Relaxed structures: Cmc21 K2Se3(010) on I4/mmm BaO2(001)

1 cell of K2Se3(010) on 4 of BaO2(001), with [100] along [100]; the film is strained by +0.0% and −0.6% in the plane and +0.5% along its normal. The learned potential PET-MAD placed the film on the substrate, for up to three pairs of terminations. DFT then relaxed up to 6 Å on each side of the interface, with the rest of the substrate held and the rest of the film rigid, and the same atoms of each slab alone.

The interface (24 Ba, 20 K, 48 O and 30 Se atoms), relaxed in r2SCAN+rVV10:
122
Lattice="7.5807 0 0 0 7.5807 0 0 0 60.48" pbc="T T F"
O 3.787 3.781 7.824
O 7.577 3.781 7.824
O 3.787 7.572 7.824
O 7.577 7.572 7.824
Ba 1.89 1.881 8.583
Ba 5.68 1.881 8.583
Ba 1.89 5.672 8.583
Ba 5.68 5.672 8.583
O 3.784 3.783 9.318
O 7.574 3.783 9.318
O 3.784 7.573 9.318
O 7.574 7.573 9.318
O 1.892 1.896 11.221
O 5.683 1.896 11.221
O 1.892 5.687 11.221
O 5.683 5.687 11.221
Ba 3.787 3.784 11.963
Ba 7.577 3.784 11.963
Ba 3.787 7.574 11.963
Ba 7.577 7.574 11.963
O 1.895 1.895 12.7
O 5.686 1.895 12.7
O 1.895 5.686 12.7
O 5.686 5.686 12.7
O 0 0 14.616
O 3.79 0 14.616
O 0 3.79 14.616
O 3.79 3.79 14.616
Ba 1.895 1.895 15.361
Ba 5.686 1.895 15.361
Ba 1.895 5.686 15.361
Ba 5.686 5.686 15.361
O 0 0 16.106
O 3.79 0 16.106
O 0 3.79 16.106
O 3.79 3.79 16.106
O 1.895 1.895 18.023
O 5.686 1.895 18.023
O 1.895 5.686 18.023
O 5.686 5.686 18.023
Ba 0 0 18.768
Ba 3.79 0 18.768
Ba 0 3.79 18.768
Ba 3.79 3.79 18.768
O 1.895 1.895 19.513
O 5.686 1.895 19.513
O 1.895 5.686 19.513
O 5.686 5.686 19.513
O 0 0 21.429
O 3.79 0 21.429
O 0 3.79 21.429
O 3.79 3.79 21.429
Ba 1.895 1.874 22.187
Ba 5.686 1.873 22.175
Ba 1.895 5.706 22.175
Ba 5.686 5.707 22.188
O 0 0 22.916
O 3.794 3.793 22.9
O 7.578 3.793 22.9
O 3.791 7.58 22.916
O 1.897 1.886 24.836
O 5.687 1.873 24.867
O 1.897 5.708 24.869
O 5.687 5.71 24.859
Ba 0.002 3.792 25.441
Ba 3.792 3.792 25.441
Ba 0.007 0.002 25.745
Ba 3.785 0.003 25.744
O 1.897 1.982 26.326
O 5.687 1.985 26.343
O 1.897 5.594 26.347
O 5.688 5.606 26.347
K 5.692 2.566 28.795
K 1.899 4.87 28.803
Se 0.018 7.548 29.226
Se 3.785 7.546 29.225
Se 1.902 1.358 29.723
Se 5.692 5.205 30.713
Se 3.821 3.797 31.251
Se 7.562 3.797 31.253
K 5.691 0.918 31.856
K 1.902 6.491 31.981
K 1.902 2.647 33.749
K 5.687 4.765 33.907
Se 3.821 0.009 34.531
Se 7.57 0.005 34.524
Se 5.694 1.397 35.066
Se 1.901 5.19 35.896
Se 0.033 3.796 36.433
Se 3.778 3.797 36.433
K 1.897 0.975 37.055
K 5.691 6.435 37.212
K 5.692 2.647 38.955
K 1.897 4.765 39.113
Se 0.03 0.009 39.736
Se 3.78 0.005 39.73
Se 1.904 1.397 40.272
Se 5.691 5.19 41.102
Se 3.823 3.796 41.639
Se 7.569 3.797 41.638
K 5.688 0.975 42.261
K 1.901 6.435 42.417
K 1.902 2.647 44.161
K 5.687 4.765 44.319
Se 3.821 0.009 44.942
Se 7.57 0.005 44.936
Se 5.694 1.397 45.477
Se 1.901 5.19 46.308
Se 0.033 3.796 46.845
Se 3.778 3.797 46.844
K 1.897 0.975 47.467
K 5.691 6.435 47.623
K 5.686 2.686 49.345
K 1.902 4.716 49.49
Se 0.02 0.007 50.181
Se 3.777 0 50.172
Se 1.901 1.405 50.701
Se 5.693 5.145 51.589
Se 3.803 3.772 52.095
Se 7.576 3.762 52.095
K 5.684 1.15 52.587
K 1.895 6.292 52.639

The strained slab of Cmc21 K2Se3(010) alone (20 K and 30 Se atoms), relaxed in r2SCAN+rVV10:
50
Lattice="7.5807 0 0 0 7.5807 0 0 0 38.4" pbc="T T F"
K 5.692 2.517 7.27
K 1.899 4.923 7.307
Se 0.02 7.549 7.799
Se 3.781 7.548 7.799
Se 1.901 1.372 8.268
Se 5.691 5.217 9.22
Se 3.823 3.784 9.723
Se 7.558 3.784 9.724
K 5.692 0.922 10.379
K 1.903 6.485 10.503
K 1.903 2.644 12.261
K 5.689 4.762 12.419
Se 3.822 0.006 13.042
Se 7.572 0.002 13.036
Se 5.696 1.393 13.577
Se 1.902 5.186 14.408
Se 0.034 3.792 14.945
Se 3.78 3.794 14.944
K 1.899 0.972 15.567
K 5.693 6.432 15.723
K 5.693 2.644 17.467
K 1.898 4.762 17.624
Se 0.032 0.006 18.248
Se 3.781 0.002 18.241
Se 1.905 1.393 18.783
Se 5.692 5.186 19.614
Se 3.824 3.792 20.15
Se 7.57 3.794 20.15
K 5.689 0.972 20.773
K 1.902 6.432 20.929
K 1.903 2.644 22.672
K 5.689 4.762 22.83
Se 7.572 0.002 23.447
Se 3.822 0.006 23.454
Se 5.696 1.393 23.989
Se 1.902 5.186 24.82
Se 0.034 3.792 25.356
Se 3.78 3.794 25.356
K 1.899 0.972 25.978
K 5.693 6.432 26.135
K 5.687 2.683 27.857
K 1.903 4.713 28.001
Se 0.022 0.004 28.692
Se 3.778 7.578 28.683
Se 1.902 1.402 29.212
Se 5.694 5.141 30.101
Se 3.805 3.768 30.606
Se 7.577 3.759 30.606
K 5.685 1.147 31.098
K 1.896 6.289 31.151

The interface (24 Ba, 20 K, 48 O and 30 Se atoms), relaxed in r2SCAN+rVV10:
122
Lattice="7.5807 0 0 0 7.5807 0 0 0 60.48" pbc="T T F"
O 3.787 3.781 7.341
O 7.577 3.781 7.341
O 3.787 7.572 7.341
O 7.577 7.572 7.341
Ba 1.89 1.881 8.1
Ba 5.68 1.881 8.1
Ba 1.89 5.672 8.1
Ba 5.68 5.672 8.1
O 3.784 3.783 8.835
O 7.574 3.783 8.835
O 3.784 7.573 8.835
O 7.574 7.573 8.835
O 1.892 1.896 10.738
O 5.683 1.896 10.738
O 1.892 5.687 10.738
O 5.683 5.687 10.738
Ba 3.787 3.784 11.48
Ba 7.577 3.784 11.48
Ba 3.787 7.574 11.48
Ba 7.577 7.574 11.48
O 1.895 1.895 12.217
O 5.686 1.895 12.217
O 1.895 5.686 12.217
O 5.686 5.686 12.217
O 0 0 14.133
O 3.79 0 14.133
O 0 3.79 14.133
O 3.79 3.79 14.133
Ba 1.895 1.895 14.878
Ba 5.686 1.895 14.878
Ba 1.895 5.686 14.878
Ba 5.686 5.686 14.878
O 0 0 15.623
O 3.79 0 15.623
O 0 3.79 15.623
O 3.79 3.79 15.623
O 1.895 1.895 17.54
O 5.686 1.895 17.54
O 1.895 5.686 17.54
O 5.686 5.686 17.54
Ba 0 0 18.285
Ba 3.79 0 18.285
Ba 0 3.79 18.285
Ba 3.79 3.79 18.285
O 1.895 1.895 19.03
O 5.686 1.895 19.03
O 1.895 5.686 19.03
O 5.686 5.686 19.03
O 0 0 20.946
O 3.79 0 20.946
O 0 3.79 20.946
O 3.79 3.79 20.946
Ba 1.896 1.906 21.677
Ba 5.685 1.9 21.679
Ba 1.896 5.669 21.694
Ba 5.685 5.686 21.707
O 3.798 3.816 22.431
O 7.574 3.815 22.43
O 0.021 7.552 22.421
O 3.77 7.552 22.421
O 1.906 1.925 24.252
O 5.689 1.853 24.262
O 5.681 5.726 24.445
O 1.895 5.628 24.544
Ba 0.025 0.035 25.024
Ba 3.767 0.034 25.016
Ba 7.562 3.738 25.149
Ba 3.818 3.742 25.169
O 5.685 1.792 25.742
O 1.894 1.904 25.735
O 5.684 5.887 25.927
O 1.891 5.68 26.037
Se 5.799 3.811 28.132
Se 0.125 2.47 28.543
Se 3.788 2.614 28.528
K 1.872 5.276 28.674
K 5.684 7.414 28.733
K 1.966 1.503 31.06
K 5.74 3.556 31.198
Se 0.058 6.36 31.535
Se 3.833 6.352 31.526
Se 5.732 0.127 32.065
Se 1.947 4.019 33.108
Se 0.076 2.608 33.629
Se 3.821 2.61 33.629
K 1.94 7.368 34.251
K 5.734 5.248 34.407
K 5.735 1.46 36.151
K 1.94 3.578 36.309
Se 0.073 6.403 36.932
Se 3.823 6.398 36.926
Se 1.947 0.209 37.467
Se 5.734 4.002 38.298
Se 0.031 2.61 38.834
Se 3.866 2.608 38.835
K 5.731 7.368 39.457
K 1.944 5.248 39.613
K 1.945 1.46 41.357
K 5.73 3.578 41.514
Se 0.033 6.398 42.131
Se 3.864 6.403 42.138
Se 5.737 0.209 42.673
Se 1.944 4.002 43.504
Se 0.076 2.608 44.04
Se 3.821 2.61 44.04
K 1.94 7.368 44.663
K 5.734 5.248 44.819
K 5.735 1.46 46.562
K 1.94 3.578 46.72
Se 0.073 6.403 47.344
Se 3.823 6.398 47.337
Se 1.947 0.209 47.879
Se 5.735 3.974 48.77
Se 0.032 2.591 49.321
Se 3.853 2.594 49.32
K 1.948 5.241 49.878
K 5.736 7.337 49.86
K 1.933 1.243 51.686
K 5.728 3.662 52.043
Se 0.099 6.281 52.441
Se 3.789 6.308 52.462
Se 5.746 7.475 53.113

The strained slab of Cmc21 K2Se3(010) alone (20 K and 30 Se atoms), relaxed in r2SCAN+rVV10:
50
Lattice="7.5807 0 0 0 7.5807 0 0 0 38.4" pbc="T T F"
Se 5.73 3.628 6.529
Se 0.093 2.506 7.308
Se 3.782 2.508 7.305
K 5.727 7.47 7.616
K 1.937 5.06 7.952
K 1.94 1.461 9.784
K 5.73 3.572 9.787
Se 0.02 6.376 10.383
Se 3.858 6.377 10.383
Se 5.73 0.194 10.899
Se 1.942 4.016 11.829
Se 0.07 2.611 12.344
Se 3.815 2.613 12.344
K 1.934 7.371 12.967
K 5.729 5.25 13.123
K 5.729 1.463 14.866
K 1.934 3.58 15.024
Se 0.067 6.405 15.648
Se 3.817 6.401 15.641
Se 1.941 0.212 16.183
Se 5.728 4.005 17.014
Se 0.025 2.613 17.55
Se 3.86 2.611 17.55
K 5.725 7.371 18.172
K 1.938 5.25 18.329
K 1.939 1.463 20.072
K 5.724 3.58 20.23
Se 0.027 6.401 20.847
Se 3.858 6.405 20.853
Se 5.731 0.212 21.389
Se 1.938 4.005 22.219
Se 0.07 2.611 22.756
Se 3.815 2.613 22.756
K 1.934 7.371 23.378
K 5.729 5.25 23.534
K 5.729 1.463 25.278
K 1.934 3.58 25.436
Se 0.067 6.405 26.059
Se 3.817 6.401 26.053
Se 1.941 0.212 26.594
Se 5.729 3.977 27.485
Se 0.026 2.594 28.037
Se 3.847 2.597 28.035
K 1.942 5.243 28.593
K 5.73 7.339 28.576
K 1.927 1.246 30.402
K 5.722 3.664 30.758
Se 0.092 6.284 31.156
Se 3.783 6.31 31.178
Se 5.74 7.478 31.828
